Relaxed structures: Pa-3 RuSe2(100) on I4/mmm Ba2SnO4(001)

1 cell of RuSe2(100) on 2 of Ba2SnO4(001), with [001] along [1-10]; the film is strained by −1.6% and −1.6% in the plane and +0.7% along its normal. The learned potential PET-MAD placed the film on the substrate, for up to three pairs of terminations. DFT then relaxed up to 6 Å on each side of the interface, with the rest of the substrate held and the rest of the film rigid, and the same atoms of each slab alone.

The interface (12 Ba, 24 O, 16 Ru, 32 Se and 6 Sn atoms), relaxed in r2SCAN+rVV10:
90
Lattice="4.1438 4.1438 0 -4.1438 4.1438 0 0 0 56" pbc="T T F"
O -0.004 0.003 6.551
Ba -2.071 2.072 6.648
Ba 2.072 2.072 6.648
O -0.004 4.147 6.551
O -0.002 2.074 8.593
O -2.075 4.144 8.592
Sn -0.004 4.145 8.59
O 2.069 4.144 8.592
Sn 4.14 4.145 8.59
O -0.002 6.217 8.593
Ba 2.067 2.071 10.535
Ba 2.067 6.215 10.535
O -0.001 0.005 10.659
O -0.001 4.149 10.659
O -2.072 2.072 13.155
O 2.072 2.072 13.155
Ba 0 0 13.28
Ba 0 4.144 13.28
Sn -2.072 2.072 15.226
O 0 2.072 15.226
Sn 2.072 2.072 15.226
O -2.072 4.144 15.226
O 2.072 4.144 15.226
O 0 6.216 15.226
Ba 0 0 17.173
Ba 0 4.144 17.173
O -2.072 2.072 17.297
O 2.072 2.072 17.297
O 0.001 0.019 19.808
O -0.015 4.176 19.809
Ba -2.081 2.091 19.927
Ba 2.065 2.087 19.922
Sn -0.012 0.024 21.878
O -0.021 2.099 21.863
O -2.081 4.161 21.883
Sn -0.01 4.168 21.88
O 2.062 4.157 21.858
O -0.01 6.242 21.886
Ba 2.037 2.088 23.791
Ba 2.054 6.225 23.826
O -0.015 0.058 23.927
O 0.021 4.173 23.933
Se -2.104 3.696 26.913
Se -1.103 6.853 26.932
Ru -0.048 0.565 27.727
Ru -0.099 4.752 27.718
Se 1.026 2.678 28.334
Se 2.015 5.833 28.335
Se -1.015 4.793 29.887
Se -0.023 7.944 29.895
Ru -2.087 2.725 30.619
Ru 2.051 2.73 30.619
Se -0.018 1.648 31.359
Se 0.972 4.8 31.357
Se -2.083 3.721 32.889
Se -1.099 6.877 32.885
Ru -0.015 0.657 33.616
Ru -0.014 4.804 33.617
Se 1.07 2.726 34.346
Se 2.058 5.886 34.347
Se -0.998 4.8 35.889
Se -0.015 7.955 35.887
Ru -2.083 2.733 36.617
Ru 2.059 2.73 36.615
Se -0.012 1.647 37.346
Se 0.978 4.807 37.347
Se -2.083 3.721 38.89
Se -1.099 6.877 38.886
Ru -0.015 0.657 39.617
Ru -0.014 4.804 39.618
Se 1.07 2.726 40.347
Se 2.058 5.886 40.348
Se -0.998 4.8 41.89
Se -0.015 7.955 41.888
Ru -2.083 2.733 42.617
Ru 2.059 2.73 42.616
Se -0.012 1.647 43.346
Se 0.978 4.807 43.348
Se -2.08 3.737 44.891
Se -1.082 6.88 44.89
Ru -0.01 0.663 45.626
Ru -0.006 4.805 45.626
Se 1.059 2.726 46.338
Se 2.054 5.873 46.338
Se -1.041 4.765 47.948
Se -0.05 7.917 47.949
Ru -2.105 2.622 48.483
Ru 1.951 2.71 48.483
Se -0.031 1.622 49.35
Se 0.949 4.787 49.349

The strained slab of Pa-3 RuSe2(100) alone (16 Ru and 32 Se atoms), relaxed in r2SCAN+rVV10:
48
Lattice="4.1438 4.1438 0 -4.1438 4.1438 0 0 0 35.84" pbc="T T F"
Se -2.114 3.762 6.711
Se -1.128 6.92 6.711
Ru -0.067 0.626 7.543
Ru -0.121 4.825 7.543
Se 1.01 2.744 8.134
Se 1.998 5.901 8.135
Se -1.038 4.849 9.696
Se -0.042 7.997 9.695
Ru -2.105 2.782 10.419
Ru 2.034 2.785 10.417
Se -0.036 1.702 11.159
Se 0.955 4.855 11.16
Se -2.103 3.774 12.692
Se -1.119 6.93 12.688
Ru -0.034 0.71 13.419
Ru -0.033 4.857 13.42
Se 1.051 2.78 14.149
Se 2.039 5.939 14.15
Se -1.017 4.853 15.692
Se -0.034 8.009 15.691
Ru -2.102 2.786 16.42
Ru 2.04 2.783 16.418
Se -0.032 1.701 17.148
Se 0.959 4.86 17.15
Se -2.103 3.774 18.693
Se -1.119 6.93 18.689
Ru -0.034 0.71 19.42
Ru -0.033 4.857 19.421
Se 1.051 2.78 20.15
Se 2.039 5.939 20.151
Se -1.017 4.853 21.693
Se -0.034 8.009 21.691
Ru -2.102 2.786 22.421
Ru 2.04 2.783 22.419
Se -0.032 1.701 23.149
Se 0.959 4.86 23.151
Se -2.099 3.79 24.694
Se -1.101 6.933 24.693
Ru -0.029 0.716 25.429
Ru -0.026 4.858 25.429
Se 1.039 2.779 26.141
Se 2.035 5.926 26.141
Se -1.06 4.818 27.751
Se -0.069 7.97 27.752
Ru -2.124 2.675 28.286
Ru 1.932 2.764 28.285
Se -0.05 1.675 29.153
Se 0.93 4.841 29.152
